Relaxed structures: Fm-3m Ag(100) on Pnma BiCuS2(001)

6 cells of Ag(100) on 2 of BiCuS2(001), with [001] along [010]; the film is strained by +0.9% and −4.7% in the plane and +2.8% along its normal. The learned potential PET-MAD placed the film on the substrate, for up to three pairs of terminations. DFT then relaxed up to 6 Å on each side of the interface, with the rest of the substrate held and the rest of the film rigid, and the same atoms of each slab alone.

The interface (Ag36Bi16Cu16S32), relaxed in r2SCAN+rVV10:
100
Lattice="3.8918 0 0 0 12.3573 0 0 0 53.76" pbc="T T F"
S 2.918 5.334 7.169
S 2.918 11.513 7.169
Cu 2.921 1.258 7.864
Cu 2.921 7.437 7.864
S 0.976 2.244 8.344
S 0.976 8.422 8.344
Bi 0.972 4.765 8.867
Bi 0.972 10.944 8.867
Bi 2.916 1.469 10.845
Bi 2.916 7.648 10.845
S 2.918 3.982 11.322
S 2.918 10.161 11.322
Cu 0.973 4.657 12.382
Cu 0.973 10.836 12.382
S 0.973 0.754 12.497
S 0.973 6.933 12.497
S 0.973 3.844 14.514
S 0.973 10.022 14.514
Cu 0.973 1.568 14.629
Cu 0.973 7.747 14.629
S 2.919 0.854 15.679
S 2.919 7.033 15.679
Bi 2.919 4.52 16.212
Bi 2.919 10.699 16.212
Bi 0.973 1.659 17.991
Bi 0.973 7.837 17.991
S 0.973 5.324 18.524
S 0.973 11.503 18.524
Cu 2.919 4.611 19.575
Cu 2.919 10.789 19.575
S 2.919 2.335 19.689
S 2.919 8.514 19.689
S 2.919 5.424 21.706
S 2.919 11.603 21.706
Cu 2.919 1.521 21.821
Cu 2.919 7.7 21.821
S 0.973 2.235 22.872
S 0.973 8.414 22.872
Bi 0.973 4.748 23.404
Bi 0.973 10.927 23.404
Bi 2.919 1.431 25.184
Bi 2.919 7.609 25.184
S 2.919 3.944 25.716
S 2.919 10.122 25.716
Cu 0.973 4.657 26.767
Cu 0.973 10.836 26.767
S 0.973 0.754 26.881
S 0.973 6.933 26.881
S 0.973 3.844 28.898
S 0.973 10.022 28.898
Cu 0.973 1.568 29.013
Cu 0.973 7.747 29.013
S 2.928 0.849 30.034
S 2.909 7.027 30.034
Bi 2.935 4.508 30.597
Bi 2.903 10.688 30.596
Bi 1.072 1.748 32.249
Bi 0.876 7.925 32.248
S 0.861 5.438 32.988
S 1.083 11.618 32.986
Cu 2.79 4.689 33.903
Cu 3.046 10.866 33.896
S 2.985 2.412 33.992
S 2.856 8.592 33.99
Ag 0.002 1.333 36.221
Ag 0.043 5.494 36.196
Ag 1.984 7.509 36.22
Ag 0.043 9.648 36.247
Ag 1.944 11.676 36.204
Ag 1.943 3.467 36.254
Ag 1.945 1.377 38.3
Ag 0.02 3.427 38.312
Ag 1.979 5.498 38.286
Ag 0.042 7.556 38.297
Ag 1.967 9.605 38.309
Ag 0.008 11.676 38.288
Ag 0.012 1.367 40.391
Ag 1.968 3.44 40.389
Ag 0.026 5.493 40.381
Ag 1.976 7.545 40.389
Ag 0.02 9.617 40.388
Ag 1.962 11.671 40.382
Ag 1.967 1.373 42.496
Ag 0.021 3.433 42.496
Ag 1.967 5.492 42.496
Ag 0.021 7.552 42.496
Ag 1.967 9.611 42.496
Ag 0.021 11.671 42.496
Ag 0.015 1.368 44.6
Ag 1.961 3.427 44.6
Ag 0.015 5.487 44.6
Ag 1.961 7.546 44.6
Ag 0.015 9.606 44.6
Ag 1.961 11.666 44.6
Ag 1.96 1.369 46.67
Ag 0.014 3.429 46.67
Ag 1.96 5.489 46.67
Ag 0.014 7.548 46.67
Ag 1.96 9.608 46.67
Ag 0.014 11.667 46.67

The strained slab of Fm-3m Ag(100) alone (Ag36), relaxed in r2SCAN+rVV10:
36
Lattice="3.8918 0 0 0 12.3573 0 0 0 24" pbc="T T F"
Ag 0.025 1.367 6.797
Ag 1.971 3.426 6.797
Ag 0.025 5.486 6.797
Ag 1.971 7.545 6.797
Ag 0.025 9.605 6.797
Ag 1.971 11.665 6.797
Ag 1.971 1.367 8.862
Ag 0.025 3.426 8.862
Ag 1.971 5.486 8.862
Ag 0.025 7.545 8.862
Ag 1.971 9.605 8.862
Ag 0.025 11.664 8.862
Ag 0.026 1.367 10.942
Ag 1.972 3.426 10.942
Ag 0.026 5.486 10.942
Ag 1.972 7.545 10.942
Ag 0.026 9.605 10.942
Ag 1.972 11.665 10.942
Ag 1.973 1.367 13.051
Ag 0.027 3.427 13.051
Ag 1.973 5.486 13.051
Ag 0.027 7.546 13.051
Ag 1.973 9.605 13.051
Ag 0.027 11.665 13.051
Ag 0.022 1.362 15.155
Ag 1.967 3.422 15.155
Ag 0.022 5.481 15.155
Ag 1.967 7.541 15.155
Ag 0.022 9.6 15.155
Ag 1.967 11.66 15.155
Ag 1.966 1.364 17.225
Ag 0.021 3.423 17.225
Ag 1.966 5.483 17.225
Ag 0.021 7.542 17.225
Ag 1.966 9.602 17.225
Ag 0.021 11.662 17.225
